Relaxed structures from a DFT study of Ti on Si's site at the C core of the basal 90° Shockley partial in SiC (P63mc)

They can include metastable forms and reference structures, such as a clean host or a free molecule. Learned potentials proposed many of the starting structures, and made any amorphous part.

The defect in the dipole's cell (C448Si447Ti, charge +2), relaxed in r2SCAN:
896
Lattice="19.5527 -20.1928 -1.5565 17.7566 20.1928 1.5522 0 0 12.3107" pbc="T T T"
Si 8.976 -2.386 -0.175
C 8.891 -5.504 -0.059
C 17.571 -17.966 -0.016
Si 19.37 -17.341 -0.013
C 19.452 -15.45 -0.014
Si 15.941 -14.791 -0.014
Si 21.244 -14.824 -0.016
C 15.969 -12.904 -0.013
C 21.283 -12.922 -0.016
Si 14.207 -12.271 -0.012
Si 19.513 -12.287 -0.014
Si 24.853 -12.312 -0.021
C 14.205 -10.401 -0.012
C 19.521 -10.396 -0.012
C 24.865 -10.399 -0.016
Si 12.43 -9.788 -0.013
Si 17.743 -9.765 -0.011
Si 23.084 -9.759 -0.013
Si 28.433 -9.767 -0.017
C 12.413 -7.917 -0.017
C 17.722 -7.873 -0.009
C 23.076 -7.846 -0.01
C 28.441 -7.835 -0.011
Si 8.884 -7.351 -0.033
Si 14.173 -7.281 -0.01
Si 19.49 -7.242 -0.009
Si 24.857 -7.206 -0.009
Si 30.233 -7.215 -0.018
C 14.133 -5.406 -0.006
C 19.439 -5.351 -0.006
C 24.83 -5.289 -0.004
C 30.257 -5.292 -0.022
Si 10.647 -4.887 -0.015
Si 5.407 -4.804 -0.014
Si 15.877 -4.748 -0.004
Si 21.202 -4.711 -0.008
Si 32.079 -4.698 -0.013
Si 26.618 -4.632 0.026
C 10.656 -3.056 -0.003
C 5.481 -2.901 -0.005
C 15.779 -2.857 0.003
C 21.092 -2.812 -0.01
C 32.156 -2.787 -0.018
Si 3.75 -2.253 0.004
Si 13.993 -2.254 0.007
Si 19.268 -2.2 -0.003
Si 24.654 -2.132 0.011
Si 30.372 -2.124 -0.029
C 3.902 -0.394 0.033
C 13.792 -0.366 0.031
C 19.065 -0.314 0.001
C 35.988 -0.306 -0.007
C 26.568 -2.689 0.081
Si 11.995 0.229 0.076
Ti 5.895 0.201 0.195
Si 27.194 0.55 0.336
Si 9.41 0.197 1.225
C 8.091 -3.034 1.379
Si 25.059 0.539 1.431
C 8.967 2.091 1.419
C 20.225 -17.98 1.529
C 22.118 -15.467 1.524
C 16.803 -15.432 1.525
Si 18.585 -14.806 1.524
Si 23.919 -14.848 1.52
C 13.325 -12.882 1.527
C 18.622 -12.912 1.524
C 23.952 -12.937 1.52
Si 16.857 -12.279 1.525
Si 22.178 -12.296 1.523
C 11.55 -10.409 1.527
C 16.86 -10.398 1.526
C 22.19 -10.395 1.525
C 27.54 -10.41 1.521
Si 9.773 -9.804 1.524
Si 15.085 -9.774 1.527
Si 20.408 -9.763 1.527
Si 25.76 -9.76 1.524
C 9.766 -7.942 1.513
C 15.064 -7.893 1.527
C 20.392 -7.862 1.53
C 25.761 -7.835 1.528
Si 11.532 -7.325 1.527
Si 16.825 -7.256 1.53
Si 22.167 -7.23 1.529
Si 27.547 -7.198 1.532
C 6.258 -5.452 1.519
C 11.513 -5.466 1.532
C 16.775 -5.371 1.534
C 22.12 -5.332 1.532
C 27.555 -5.272 1.543
Si 8.036 -4.88 1.464
Si 13.245 -4.787 1.532
Si 18.528 -4.727 1.533
Si 23.892 -4.684 1.532
Si 29.381 -4.668 1.531
C 2.874 -2.882 1.546
C 13.175 -2.897 1.545
C 18.418 -2.833 1.537
C 23.783 -2.784 1.533
C 29.448 -2.763 1.531
Si 6.4 -2.36 1.544
Si 11.403 -2.313 1.532
Si 16.613 -2.218 1.544
Si 21.942 -2.181 1.533
Si 33.108 -2.182 1.527
C 21.707 -0.295 1.53
C 33.338 -0.285 1.507
Si 19.897 0.33 1.541
Si 35.155 0.339 1.527
Si 29.929 0.407 1.511
C 3.352 2.188 1.541
C 19.731 2.22 1.543
Si 5.186 2.807 1.537
Si 10.755 2.754 1.52
Si 16.156 2.822 1.548
Si 21.468 2.871 1.541
Si 31.861 2.902 1.54
C 5.246 4.706 1.535
C 10.69 4.659 1.532
C 16.071 4.712 1.544
C 21.399 4.751 1.545
C 31.92 4.781 1.541
Si 7.061 5.309 1.507
Si 12.471 5.314 1.541
Si 17.839 5.356 1.543
Si 23.145 5.41 1.55
Si 28.427 5.465 1.546
C 7.078 7.231 1.526
C 12.445 7.225 1.541
C 17.8 7.25 1.543
C 23.12 7.284 1.546
C 28.426 7.324 1.542
Si 10.656 7.852 1.538
Si 16.013 7.869 1.543
Si 21.341 7.891 1.544
Si 26.651 7.922 1.547
C 10.658 9.772 1.541
C 16.007 9.764 1.544
C 21.33 9.766 1.543
C 26.644 9.778 1.539
Si 14.229 10.399 1.543
Si 19.558 10.397 1.543
Si 24.867 10.387 1.54
C 14.249 12.308 1.546
C 19.571 12.288 1.544
C 24.866 12.253 1.536
Si 16.039 12.926 1.545
Si 21.347 12.901 1.542
C 16.09 14.823 1.547
C 21.387 14.784 1.543
Si 17.888 15.446 1.547
Si 16.246 17.99 1.55
Si 27.654 -2.114 1.593
C 11.168 -0.423 1.597
C 1.314 -0.32 1.555
C 16.401 -0.332 1.562
Si 3.124 0.294 1.556
Si 14.574 0.284 1.587
C 14.387 2.177 1.553
C 30.083 2.29 1.552
C 24.919 2.38 1.551
Si 26.665 3.003 1.593
C 26.667 4.848 1.569
C 17.994 17.345 1.552
C 28.151 -0.246 1.698
C 6.894 -0.543 1.853
C 8.346 -0.56 2.546
Si 8.838 -2.378 2.931
Si 8.885 -7.34 3.049
C 8.883 -5.482 3.027
Si 24.683 -2.133 3.044
C 30.777 -0.253 3.018
C 24.413 -0.244 3.005
Si 7.948 2.718 2.975
C 7.956 4.641 3.027
C 17.567 -17.964 3.062
Si 19.366 -17.338 3.064
C 19.449 -15.448 3.063
Si 15.95 -14.778 3.065
Si 21.241 -14.822 3.061
C 15.975 -12.897 3.065
C 21.281 -12.921 3.061
Si 14.21 -12.273 3.067
Si 19.511 -12.287 3.064
Si 24.855 -12.313 3.056
C 14.207 -10.404 3.067
C 19.52 -10.396 3.066
C 24.867 -10.4 3.062
Si 12.433 -9.792 3.065
Si 17.742 -9.766 3.067
Si 23.084 -9.759 3.064
Si 28.433 -9.766 3.063
C 12.42 -7.927 3.062
C 17.721 -7.874 3.069
C 23.076 -7.847 3.067
C 28.441 -7.834 3.072
Si 14.175 -7.283 3.065
Si 19.489 -7.243 3.069
Si 24.857 -7.207 3.067
Si 30.233 -7.215 3.074
C 14.136 -5.407 3.068
C 19.437 -5.352 3.072
C 24.832 -5.292 3.068
C 30.259 -5.292 3.082
Si 5.41 -4.818 3.068
Si 10.627 -4.839 3.056
Si 15.876 -4.747 3.073
Si 21.2 -4.712 3.071
Si 32.083 -4.704 3.073
Si 26.62 -4.634 3.072
C 10.596 -2.951 3.067
C 5.498 -2.94 3.077
C 15.776 -2.853 3.081
C 21.088 -2.816 3.072
C 32.17 -2.801 3.077
C 26.573 -2.692 3.07
Si 3.786 -2.251 3.075
Si 13.984 -2.249 3.09
Si 19.267 -2.202 3.076
Si 30.399 -2.13 3.069
C 3.984 -0.351 3.09
C 13.707 -0.367 3.145
C 19.061 -0.316 3.076
C 35.984 -0.304 3.076
Si 0.491 0.323 3.094
Si 17.252 0.312 3.09
Si 22.547 0.364 3.052
Si 32.554 0.372 3.056
C 6.07 2.139 3.065
C 11.667 2.118 3.091
C 17.076 2.204 3.085
C 22.359 2.248 3.081
C 32.702 2.257 3.075
C 27.526 2.374 3.14
Si 2.488 2.83 3.085
Si 13.456 2.781 3.093
Si 18.827 2.845 3.081
Si 24.069 2.938 3.102
Si 34.486 2.876 3.074
Si 29.279 3.004 3.086
C 13.38 4.68 3.082
C 18.745 4.73 3.082
C 24.033 4.802 3.098
C 29.299 4.849 3.08
Si 9.761 5.277 3.066
Si 15.158 5.334 3.083
Si 20.5 5.377 3.083
Si 31.071 5.441 3.079
Si 25.782 5.452 3.103
C 9.759 7.207 3.075
C 15.124 7.238 3.082
C 20.465 7.263 3.083
C 25.771 7.313 3.089
Si 7.979 7.86 3.069
Si 13.334 7.858 3.082
Si 18.683 7.879 3.082
Si 23.994 7.909 3.085
Si 29.312 7.924 3.081
C 13.332 9.766 3.083
C 18.673 9.765 3.082
C 23.984 9.771 3.08
Si 11.553 10.414 3.081
Si 16.898 10.397 3.082
Si 22.211 10.393 3.081
C 11.567 12.341 3.084
C 16.917 12.296 3.083
C 22.217 12.272 3.08
Si 13.365 12.945 3.083
Si 18.698 12.916 3.083
Si 23.991 12.871 3.075
C 18.747 14.805 3.086
C 13.407 14.85 3.084
Si 20.533 15.422 3.088
Si 15.218 15.462 3.086
C 15.317 17.365 3.087
Si 18.9 17.975 3.095
Si 5.792 0.25 3.155
Si 11.826 0.218 3.194
Si 27.851 0.573 3.413
Si 8.365 0.206 4.327
C 8.063 -3.011 4.51
Si 29.989 0.544 4.5
C 8.8 2.079 4.509
C 20.223 -17.979 4.601
Si 22.036 -17.359 4.604
C 22.116 -15.464 4.598
C 16.801 -15.433 4.603
Si 18.584 -14.806 4.603
Si 23.918 -14.848 4.593
C 13.323 -12.888 4.606
C 18.621 -12.912 4.603
C 23.952 -12.938 4.594
Si 16.857 -12.278 4.605
Si 22.178 -12.296 4.6
C 11.551 -10.41 4.604
C 16.86 -10.397 4.606
C 22.19 -10.395 4.603
C 27.539 -10.412 4.598
Si 9.774 -9.806 4.6
Si 15.085 -9.772 4.605
Si 20.409 -9.762 4.605
Si 25.76 -9.759 4.601
C 9.767 -7.945 4.588
C 15.063 -7.891 4.606
C 20.393 -7.86 4.607
C 25.76 -7.833 4.606
Si 11.531 -7.323 4.593
Si 16.825 -7.256 4.608
Si 22.169 -7.227 4.607
Si 27.543 -7.189 4.611
C 6.258 -5.462 4.6
C 11.512 -5.462 4.589
C 16.774 -5.371 4.611
C 22.127 -5.326 4.609
C 27.533 -5.249 4.622
Si 8.024 -4.871 4.564
Si 13.252 -4.799 4.608
Si 18.527 -4.728 4.611
Si 23.903 -4.677 4.607
Si 29.336 -4.62 4.608
C 2.888 -2.864 4.617
C 13.19 -2.919 4.62
C 18.417 -2.834 4.615
C 23.816 -2.768 4.6
C 29.332 -2.637 4.604
Si 11.423 -2.369 4.636
Si 6.382 -2.298 4.613
Si 16.615 -2.218 4.62
Si 21.954 -2.18 4.605
Si 33.12 -2.182 4.607
C 1.354 -0.318 4.633
C 16.414 -0.332 4.627
C 21.713 -0.295 4.588
C 33.342 -0.285 4.604
Si 14.6 0.286 4.645
Si 19.896 0.331 4.609
Si 35.152 0.34 4.614
Si 25.115 0.398 4.59
C 3.365 2.188 4.627
C 14.403 2.179 4.627
C 19.727 2.22 4.619
C 24.96 2.287 4.629
C 30.132 2.385 4.619
Si 10.688 2.684 4.603
Si 5.201 2.786 4.626
Si 16.164 2.825 4.623
Si 21.463 2.871 4.618
Si 31.893 2.943 4.617
C 10.657 4.618 4.612
C 5.254 4.689 4.613
C 16.076 4.713 4.621
C 21.397 4.752 4.621
C 26.664 4.835 4.644
C 31.937 4.807 4.617
Si 7.064 5.293 4.587
Si 12.454 5.294 4.618
Si 17.841 5.358 4.621
Si 23.14 5.421 4.626
Si 28.427 5.455 4.629
C 7.08 7.221 4.603
C 12.437 7.214 4.618
C 17.801 7.251 4.621
C 23.117 7.291 4.624
C 28.427 7.317 4.622
Si 10.653 7.851 4.614
Si 16.014 7.869 4.62
Si 21.339 7.893 4.622
Si 26.652 7.92 4.625
C 10.658 9.771 4.618
C 16.007 9.765 4.621
C 21.328 9.768 4.62
C 26.644 9.776 4.617
Si 14.23 10.401 4.62
Si 19.557 10.397 4.621
Si 24.869 10.388 4.618
C 14.249 12.31 4.622
C 19.571 12.286 4.622
C 24.868 12.256 4.613
Si 16.039 12.927 4.622
Si 21.347 12.898 4.621
C 16.09 14.824 4.624
C 21.388 14.777 4.622
Si 17.888 15.448 4.625
C 17.992 17.347 4.632
Si 16.245 17.991 4.629
Si 27.389 -2.085 4.661
C 6.605 -0.4 4.699
Si 3.184 0.297 4.654
Si 26.665 2.984 4.667
C 11.032 -0.539 4.847
C 26.897 -0.238 4.763
C 9.495 -0.557 5.545
Si 8.979 -2.388 5.985
C 17.57 -17.965 6.138
Si 19.368 -17.339 6.14
C 19.451 -15.448 6.14
Si 15.941 -14.79 6.142
Si 21.242 -14.823 6.139
C 15.969 -12.904 6.143
C 21.282 -12.921 6.139
Si 14.207 -12.271 6.143
Si 19.512 -12.287 6.141
Si 24.852 -12.311 6.133
C 14.205 -10.401 6.143
C 19.52 -10.396 6.143
C 24.865 -10.398 6.139
Si 12.43 -9.788 6.143
Si 17.743 -9.765 6.144
Si 23.083 -9.758 6.142
Si 28.433 -9.767 6.138
C 12.414 -7.917 6.14
C 17.722 -7.873 6.146
C 23.076 -7.846 6.145
C 28.441 -7.835 6.145
Si 8.884 -7.352 6.124
Si 14.173 -7.282 6.146
Si 19.49 -7.242 6.146
Si 24.857 -7.206 6.146
Si 30.233 -7.215 6.137
C 8.892 -5.505 6.099
C 19.439 -5.351 6.149
C 30.257 -5.292 6.133
Si 10.647 -4.889 6.142
Si 5.409 -4.811 6.136
Si 21.202 -4.711 6.147
Si 32.078 -4.698 6.142
C 5.49 -2.925 6.139
C 21.092 -2.812 6.146
C 32.155 -2.788 6.137
Si 30.372 -2.124 6.126
C 24.272 -0.261 6.108
C 35.993 -0.305 6.146
C 30.636 -0.225 6.082
Si 22.498 0.361 6.137
Si 32.501 0.376 6.125
C 11.694 2.12 6.146
Si 7.956 2.723 6.093
C 7.958 4.645 6.126
Si 9.761 5.281 6.145
Si 7.978 7.859 6.146
C 14.133 -5.406 6.151
C 24.83 -5.289 6.151
Si 15.877 -4.749 6.152
Si 26.618 -4.632 6.181
C 10.658 -3.059 6.155
C 15.78 -2.857 6.16
C 26.568 -2.689 6.236
Si 13.994 -2.255 6.165
Si 3.788 -2.238 6.162
Si 19.268 -2.2 6.152
Si 24.654 -2.132 6.166
C 13.793 -0.367 6.189
C 4.051 -0.345 6.217
C 19.065 -0.314 6.156
Si 11.997 0.227 6.235
Si 0.494 0.324 6.16
Si 17.245 0.312 6.169
C 6.097 2.143 6.18
C 17.074 2.203 6.165
C 22.353 2.248 6.154
C 32.693 2.257 6.153
C 27.515 2.357 6.217
Si 13.469 2.794 6.156
Si 18.826 2.843 6.161
Si 24.067 2.94 6.151
Si 34.482 2.874 6.154
Si 29.271 2.961 6.174
C 13.385 4.687 6.157
C 18.744 4.729 6.16
C 24.032 4.802 6.159
C 29.294 4.823 6.166
Si 15.162 5.338 6.158
Si 20.5 5.376 6.161
Si 31.065 5.432 6.158
Si 25.782 5.45 6.177
C 9.759 7.209 6.152
C 15.125 7.239 6.159
C 20.465 7.262 6.161
C 25.771 7.311 6.166
Si 13.335 7.857 6.156
Si 18.683 7.879 6.16
Si 23.994 7.908 6.163
Si 29.312 7.925 6.159
C 13.334 9.764 6.158
C 18.673 9.765 6.16
C 23.985 9.771 6.158
Si 11.555 10.409 6.158
Si 16.898 10.398 6.16
Si 22.211 10.392 6.159
C 11.573 12.33 6.162
C 16.917 12.298 6.161
C 22.217 12.27 6.158
Si 13.368 12.943 6.162
Si 18.699 12.918 6.161
Si 23.991 12.867 6.155
C 13.413 14.846 6.165
C 18.751 14.809 6.163
Si 20.538 15.43 6.162
Si 15.221 15.461 6.164
C 15.323 17.363 6.167
Si 18.909 17.978 6.17
Si 5.933 0.247 6.279
Si 27.194 0.551 6.491
Si 9.417 0.205 7.367
C 8.071 -3.028 7.527
Si 8.03 -4.876 7.619
Si 25.059 0.539 7.586
C 8.972 2.097 7.571
C 20.222 -17.98 7.68
Si 22.037 -17.36 7.684
C 22.116 -15.465 7.678
C 16.803 -15.432 7.68
Si 18.585 -14.806 7.679
Si 23.917 -14.845 7.671
C 13.325 -12.883 7.682
C 18.622 -12.912 7.68
C 23.951 -12.935 7.672
Si 16.858 -12.279 7.681
Si 22.178 -12.295 7.678
C 11.55 -10.409 7.683
C 16.86 -10.398 7.682
C 22.19 -10.394 7.681
C 27.539 -10.41 7.676
Si 9.773 -9.804 7.68
Si 15.086 -9.774 7.683
Si 20.408 -9.762 7.682
Si 25.76 -9.759 7.679
C 9.766 -7.942 7.67
C 15.065 -7.893 7.683
C 20.392 -7.862 7.685
C 25.761 -7.834 7.684
Si 11.531 -7.323 7.685
Si 16.825 -7.256 7.686
Si 22.167 -7.23 7.685
Si 27.547 -7.198 7.688
C 6.256 -5.455 7.674
C 11.511 -5.464 7.69
C 16.776 -5.371 7.69
C 22.121 -5.332 7.687
C 27.555 -5.272 7.698
Si 13.244 -4.786 7.689
Si 18.528 -4.727 7.689
Si 23.892 -4.684 7.688
Si 29.38 -4.668 7.686
C 2.881 -2.872 7.691
C 13.172 -2.896 7.703
C 18.419 -2.833 7.692
C 23.783 -2.784 7.689
C 29.447 -2.763 7.686
Si 6.372 -2.356 7.683
Si 11.4 -2.311 7.69
Si 16.614 -2.217 7.701
Si 21.942 -2.181 7.688
Si 33.108 -2.182 7.681
Si 27.654 -2.114 7.749
C 1.331 -0.318 7.697
C 16.401 -0.331 7.718
C 21.707 -0.295 7.685
C 33.336 -0.284 7.66
Si 3.144 0.303 7.711
Si 14.576 0.285 7.744
Si 19.897 0.33 7.696
Si 35.152 0.34 7.678
Si 29.928 0.407 7.667
C 3.348 2.194 7.699
C 14.388 2.177 7.709
C 19.731 2.22 7.698
C 30.082 2.29 7.708
C 24.919 2.38 7.707
Si 5.18 2.801 7.693
Si 10.756 2.758 7.674
Si 16.157 2.822 7.703
Si 21.468 2.871 7.697
Si 31.861 2.902 7.696
Si 26.665 3.003 7.749
C 5.246 4.7 7.687
C 10.69 4.66 7.687
C 16.071 4.712 7.699
C 21.399 4.751 7.7
C 26.667 4.847 7.725
C 31.92 4.781 7.696
Si 7.056 5.308 7.663
Si 12.472 5.315 7.696
Si 17.839 5.356 7.699
Si 23.145 5.409 7.705
Si 28.427 5.465 7.701
C 7.077 7.23 7.681
C 12.445 7.226 7.696
C 17.8 7.251 7.699
C 23.121 7.284 7.702
C 28.427 7.323 7.697
Si 10.655 7.851 7.693
Si 16.013 7.869 7.698
Si 21.341 7.89 7.7
Si 26.652 7.922 7.702
C 10.658 9.771 7.696
C 16.007 9.764 7.699
C 21.329 9.766 7.698
C 26.645 9.778 7.695
Si 14.229 10.399 7.698
Si 19.558 10.397 7.698
Si 24.868 10.386 7.696
C 14.25 12.308 7.701
C 19.571 12.287 7.699
C 24.867 12.251 7.692
Si 16.039 12.927 7.701
Si 21.347 12.899 7.697
C 16.091 14.823 7.702
C 21.388 14.781 7.697
Si 17.889 15.448 7.702
C 17.996 17.346 7.706
Si 16.248 17.99 7.704
C 11.165 -0.421 7.76
C 6.748 -0.519 7.906
C 28.151 -0.245 7.853
C 8.278 -0.523 8.627
Si 8.807 -2.354 9.069
Si 7.944 2.721 9.126
C 17.568 -17.966 9.217
Si 19.366 -17.34 9.219
C 19.449 -15.449 9.219
Si 15.951 -14.779 9.22
Si 21.241 -14.822 9.217
C 15.976 -12.898 9.221
C 21.281 -12.921 9.217
Si 14.21 -12.273 9.222
Si 19.512 -12.287 9.219
Si 24.855 -12.313 9.211
C 14.207 -10.404 9.222
C 19.52 -10.396 9.221
C 24.866 -10.4 9.217
Si 12.433 -9.792 9.221
Si 17.742 -9.766 9.222
Si 23.084 -9.759 9.22
Si 28.433 -9.766 9.218
C 12.42 -7.926 9.217
C 17.721 -7.874 9.224
C 23.076 -7.846 9.223
C 28.441 -7.834 9.227
Si 8.883 -7.337 9.204
Si 14.175 -7.282 9.221
Si 19.489 -7.243 9.224
Si 24.857 -7.207 9.223
Si 30.233 -7.215 9.229
C 8.878 -5.478 9.181
C 14.136 -5.406 9.223
C 19.438 -5.352 9.227
C 24.832 -5.292 9.224
C 30.259 -5.292 9.237
Si 5.406 -4.817 9.222
Si 10.619 -4.83 9.21
Si 15.876 -4.746 9.229
Si 21.2 -4.712 9.226
Si 32.083 -4.704 9.228
Si 26.62 -4.634 9.227
C 5.488 -2.939 9.229
C 10.575 -2.936 9.219
C 15.775 -2.853 9.237
C 21.088 -2.816 9.228
C 32.171 -2.801 9.232
C 26.573 -2.692 9.226
Si 3.776 -2.25 9.231
Si 13.983 -2.247 9.246
Si 19.268 -2.202 9.232
Si 24.683 -2.133 9.199
Si 30.399 -2.13 9.224
C 19.061 -0.316 9.232
C 30.778 -0.253 9.173
C 35.979 -0.304 9.222
C 24.413 -0.244 9.16
Si 0.484 0.323 9.234
Si 17.253 0.312 9.245
Si 22.547 0.364 9.208
Si 32.554 0.372 9.211
C 6.066 2.134 9.214
C 11.668 2.121 9.246
C 17.077 2.204 9.24
C 22.359 2.248 9.236
C 32.702 2.257 9.231
Si 13.457 2.783 9.248
Si 18.827 2.846 9.236
Si 34.486 2.876 9.229
Si 29.28 3.004 9.241
C 7.954 4.643 9.181
C 13.381 4.681 9.237
C 18.745 4.73 9.237
C 29.299 4.849 9.236
Si 9.761 5.278 9.221
Si 15.159 5.335 9.238
Si 20.5 5.377 9.238
Si 31.071 5.441 9.235
C 9.759 7.208 9.23
C 15.124 7.238 9.237
C 20.465 7.263 9.238
C 25.771 7.313 9.244
Si 7.978 7.861 9.224
Si 13.334 7.858 9.237
Si 18.683 7.879 9.237
Si 23.994 7.908 9.241
Si 29.312 7.924 9.237
C 13.332 9.766 9.238
C 18.673 9.765 9.237
C 23.984 9.771 9.236
Si 11.553 10.414 9.235
Si 16.898 10.398 9.237
Si 22.211 10.392 9.236
C 11.567 12.341 9.239
C 16.917 12.297 9.239
C 22.217 12.27 9.235
Si 13.365 12.945 9.238
Si 18.699 12.917 9.238
Si 23.99 12.87 9.231
C 18.75 14.807 9.24
C 13.407 14.85 9.239
Si 20.536 15.426 9.238
Si 15.218 15.462 9.24
C 15.316 17.365 9.24
Si 18.904 17.977 9.245
C 3.957 -0.352 9.252
C 13.707 -0.366 9.301
Si 5.753 0.247 9.284
C 27.526 2.374 9.296
Si 24.069 2.938 9.257
C 24.033 4.802 9.253
Si 25.782 5.452 9.259
Si 11.827 0.221 9.352
Si 27.851 0.573 9.569
Si 8.345 0.224 10.455
Si 23.919 -14.847 10.746
C 23.952 -12.937 10.75
C 9.767 -7.944 10.742
Si 11.53 -7.321 10.747
C 11.509 -5.457 10.741
Si 8.02 -4.865 10.717
C 8.053 -3.002 10.661
C 21.713 -0.295 10.744
Si 25.115 0.398 10.746
Si 29.99 0.544 10.655
C 8.801 2.088 10.659
Si 7.065 5.296 10.742
C 20.223 -17.981 10.757
Si 22.037 -17.361 10.757
C 22.117 -15.466 10.754
C 16.802 -15.435 10.759
Si 18.585 -14.808 10.759
C 13.323 -12.888 10.761
C 18.622 -12.913 10.759
Si 16.858 -12.279 10.76
Si 22.178 -12.296 10.755
C 11.55 -10.409 10.759
C 16.86 -10.397 10.761
C 22.19 -10.395 10.758
C 27.539 -10.411 10.754
Si 9.774 -9.804 10.755
Si 15.085 -9.773 10.761
Si 20.409 -9.762 10.76
Si 25.76 -9.759 10.757
C 15.064 -7.891 10.761
C 20.394 -7.86 10.762
C 25.76 -7.833 10.762
Si 16.825 -7.256 10.763
Si 22.169 -7.227 10.762
Si 27.543 -7.189 10.766
C 6.254 -5.455 10.758
C 16.775 -5.371 10.767
C 22.127 -5.326 10.764
C 27.533 -5.249 10.777
Si 13.25 -4.797 10.762
Si 18.528 -4.728 10.767
Si 23.903 -4.677 10.762
Si 29.336 -4.62 10.763
C 2.874 -2.879 10.765
C 13.185 -2.917 10.773
C 18.417 -2.834 10.77
C 23.816 -2.768 10.756
C 29.332 -2.637 10.759
Si 11.416 -2.363 10.788
Si 6.368 -2.3 10.763
Si 16.615 -2.218 10.775
Si 21.954 -2.18 10.761
Si 33.12 -2.182 10.762
Si 27.389 -2.085 10.817
C 6.595 -0.417 10.791
C 1.318 -0.319 10.774
C 16.415 -0.331 10.783
C 33.342 -0.286 10.758
Si 3.138 0.292 10.799
Si 14.601 0.287 10.8
Si 19.896 0.331 10.764
Si 35.153 0.339 10.766
C 3.36 2.186 10.78
C 14.403 2.18 10.782
C 19.727 2.22 10.775
C 24.96 2.287 10.784
C 30.133 2.385 10.775
Si 10.688 2.687 10.757
Si 5.202 2.792 10.772
Si 16.164 2.825 10.779
Si 21.463 2.871 10.773
Si 31.894 2.942 10.772
Si 26.665 2.984 10.822
C 10.659 4.621 10.766
C 5.251 4.698 10.76
C 16.076 4.714 10.776
C 21.397 4.752 10.777
C 26.664 4.835 10.8
C 31.937 4.807 10.773
Si 12.455 5.295 10.772
Si 17.841 5.358 10.776
Si 23.14 5.421 10.782
Si 28.427 5.455 10.784
C 7.08 7.224 10.758
C 12.438 7.215 10.773
C 17.801 7.252 10.776
C 23.117 7.291 10.779
C 28.426 7.317 10.777
Si 10.655 7.853 10.769
Si 16.014 7.869 10.775
Si 21.339 7.893 10.777
Si 26.652 7.92 10.78
C 10.658 9.772 10.773
C 16.007 9.765 10.776
C 21.328 9.768 10.776
C 26.644 9.776 10.772
Si 14.23 10.401 10.775
Si 19.556 10.397 10.776
Si 24.868 10.389 10.774
C 14.249 12.31 10.777
C 19.57 12.286 10.777
C 24.867 12.258 10.77
Si 16.039 12.927 10.777
Si 21.346 12.897 10.774
C 16.09 14.824 10.778
C 21.386 14.776 10.775
Si 17.887 15.447 10.778
C 17.991 17.346 10.781
Si 16.243 17.991 10.78
C 26.897 -0.238 10.919
C 11.025 -0.534 11
C 9.479 -0.554 11.68
C 30.638 -0.226 12.237
Si 7.962 2.74 12.246
C 24.272 -0.261 12.263
Si 0.486 0.321 12.316
Si 17.245 0.312 12.325
Si 22.498 0.361 12.292
Si 32.503 0.375 12.281
C 11.693 2.121 12.301
C 6.12 2.224 12.318
C 17.074 2.203 12.32
C 22.353 2.248 12.31
C 32.694 2.256 12.308
Si 13.468 2.794 12.312
Si 18.826 2.843 12.316
Si 24.067 2.94 12.306
Si 34.483 2.872 12.31
Si 29.271 2.961 12.329
C 7.971 4.66 12.28
C 13.385 4.687 12.312
C 18.744 4.729 12.316
C 24.032 4.802 12.314
C 29.293 4.823 12.321
Si 9.766 5.289 12.3
Si 15.162 5.338 12.313
Si 20.5 5.376 12.316
Si 31.065 5.432 12.314
Si 25.782 5.45 12.332
C 9.763 7.215 12.307
C 15.126 7.239 12.314
C 20.465 7.263 12.316
C 25.771 7.311 12.321
Si 7.979 7.861 12.301
Si 13.335 7.857 12.311
Si 18.683 7.879 12.316
Si 23.994 7.908 12.318
Si 29.312 7.925 12.314
C 13.334 9.764 12.313
C 18.672 9.765 12.315
C 23.984 9.772 12.313
Si 11.555 10.41 12.313
Si 16.897 10.397 12.315
Si 22.211 10.393 12.314
C 11.573 12.33 12.317
C 16.916 12.296 12.316
C 22.217 12.271 12.313
Si 13.368 12.943 12.318
Si 18.697 12.916 12.316
Si 23.99 12.871 12.311
C 13.413 14.847 12.32
C 18.747 14.805 12.317
Si 20.532 15.423 12.314
Si 15.221 15.461 12.319
C 15.324 17.363 12.321
Si 18.899 17.977 12.321
C 27.516 2.357 12.372
